Relaxed structures: P-3m1 ZrSe2(0001) on P63/mmc MoSe2(0001)

3 cells of ZrSe2(0001) on 4 of MoSe2(0001), with [01-10] along [11-20]; the film is strained by +0.7% and +0.7% in the plane and +0.0% along its normal. The learned potential PET-MAD placed the film on the substrate, for up to three pairs of terminations. DFT then relaxed up to 6 Å on each side of the interface, with the rest of the substrate held and the rest of the film rigid, and the same atoms of each slab alone.

The interface (16 Mo, 56 Se and 12 Zr atoms), relaxed in r2SCAN+rVV10:
84
Lattice="6.6199 0 0 -3.31 5.733 0 0 0 61.44" pbc="T T F"
Se 1.66 0.955 6.762
Se 4.97 0.955 6.762
Se 0.005 3.822 6.762
Se 3.315 3.822 6.762
Mo 0.003 1.91 8.417
Mo 3.313 1.91 8.417
Mo -1.652 4.777 8.417
Mo 1.658 4.777 8.417
Se 1.657 0.954 10.066
Se 4.967 0.954 10.066
Se 0.002 3.821 10.066
Se 3.312 3.821 10.066
Se 0 1.911 13.351
Se 3.31 1.911 13.351
Se -1.655 4.777 13.351
Se 1.655 4.777 13.351
Mo 1.655 0.956 15.01
Mo 4.965 0.956 15.01
Mo 0 3.822 15.01
Mo 3.31 3.822 15.01
Se 0 1.911 16.669
Se 3.31 1.911 16.669
Se -1.655 4.777 16.669
Se 1.655 4.777 16.669
Se 1.655 0.956 19.913
Se 4.965 0.956 19.913
Se 0 3.822 19.913
Se 3.31 3.822 19.913
Mo 0 1.911 21.573
Mo 3.31 1.911 21.573
Mo -1.655 4.777 21.573
Mo 1.655 4.777 21.573
Se 1.655 0.956 23.232
Se 4.965 0.956 23.232
Se 0 3.822 23.232
Se 3.31 3.822 23.232
Se -0.004 1.923 26.47
Se 3.307 1.93 26.468
Se -1.662 4.795 26.471
Se 1.644 4.791 26.468
Mo 1.655 0.973 28.128
Mo 4.96 0.969 28.125
Mo -0.011 3.834 28.127
Mo 3.301 3.842 28.127
Se -0.002 1.92 29.783
Se 3.312 1.933 29.778
Se -1.663 4.797 29.79
Se 1.638 4.79 29.777
Se 2.583 1.22 33.174
Se -0.719 3.14 33.168
Se 2.601 5.053 33.174
Zr 0.386 1.226 34.732
Zr 3.696 3.139 34.719
Zr 0.384 5.048 34.721
Se 4.796 1.228 36.277
Se 1.489 3.14 36.277
Se -1.819 5.045 36.281
Se 2.591 1.229 39.314
Se -0.719 3.14 39.314
Se 2.592 5.051 39.314
Zr 0.388 1.231 40.873
Zr 3.698 3.142 40.873
Zr 0.388 5.053 40.873
Se 4.799 1.231 42.429
Se 1.489 3.142 42.429
Se -1.821 5.053 42.429
Se 2.591 1.229 45.51
Se -0.719 3.14 45.51
Se 2.592 5.051 45.51
Zr 0.388 1.231 47.068
Zr 3.698 3.142 47.068
Zr 0.388 5.053 47.068
Se 4.799 1.231 48.624
Se 1.489 3.142 48.624
Se -1.821 5.053 48.624
Se 2.588 1.232 51.638
Se -0.722 3.143 51.638
Se 2.588 5.054 51.638
Zr 0.383 1.225 53.184
Zr 3.693 3.136 53.184
Zr 0.383 5.047 53.184
Se 4.798 1.234 54.733
Se 1.488 3.144 54.733
Se -1.822 5.056 54.733

The strained slab of P-3m1 ZrSe2(0001) alone (24 Se and 12 Zr atoms), relaxed in r2SCAN+rVV10:
36
Lattice="6.6199 0 0 -3.31 5.733 0 0 0 34.56" pbc="T T F"
Se 2.587 1.239 6.516
Se -0.723 3.15 6.516
Se 2.587 5.062 6.516
Zr 0.379 1.235 8.07
Zr 3.689 3.146 8.064
Zr 0.379 5.058 8.065
Se 4.796 1.242 9.612
Se 1.487 3.153 9.61
Se -1.823 5.063 9.612
Se 2.591 1.228 12.626
Se -0.719 3.139 12.626
Se 2.591 5.05 12.626
Zr 0.388 1.23 14.185
Zr 3.698 3.141 14.185
Zr 0.388 5.052 14.185
Se 4.798 1.23 15.741
Se 1.488 3.141 15.741
Se -1.822 5.052 15.741
Se 2.591 1.228 18.822
Se -0.719 3.139 18.822
Se 2.591 5.05 18.822
Zr 0.388 1.23 20.38
Zr 3.698 3.141 20.38
Zr 0.388 5.052 20.38
Se 4.798 1.23 21.936
Se 1.488 3.141 21.936
Se -1.822 5.052 21.936
Se 2.588 1.232 24.95
Se -0.722 3.143 24.95
Se 2.588 5.053 24.95
Zr 0.382 1.224 26.496
Zr 3.692 3.135 26.496
Zr 0.382 5.046 26.496
Se 4.797 1.233 28.044
Se 1.487 3.144 28.044
Se -1.823 5.055 28.044
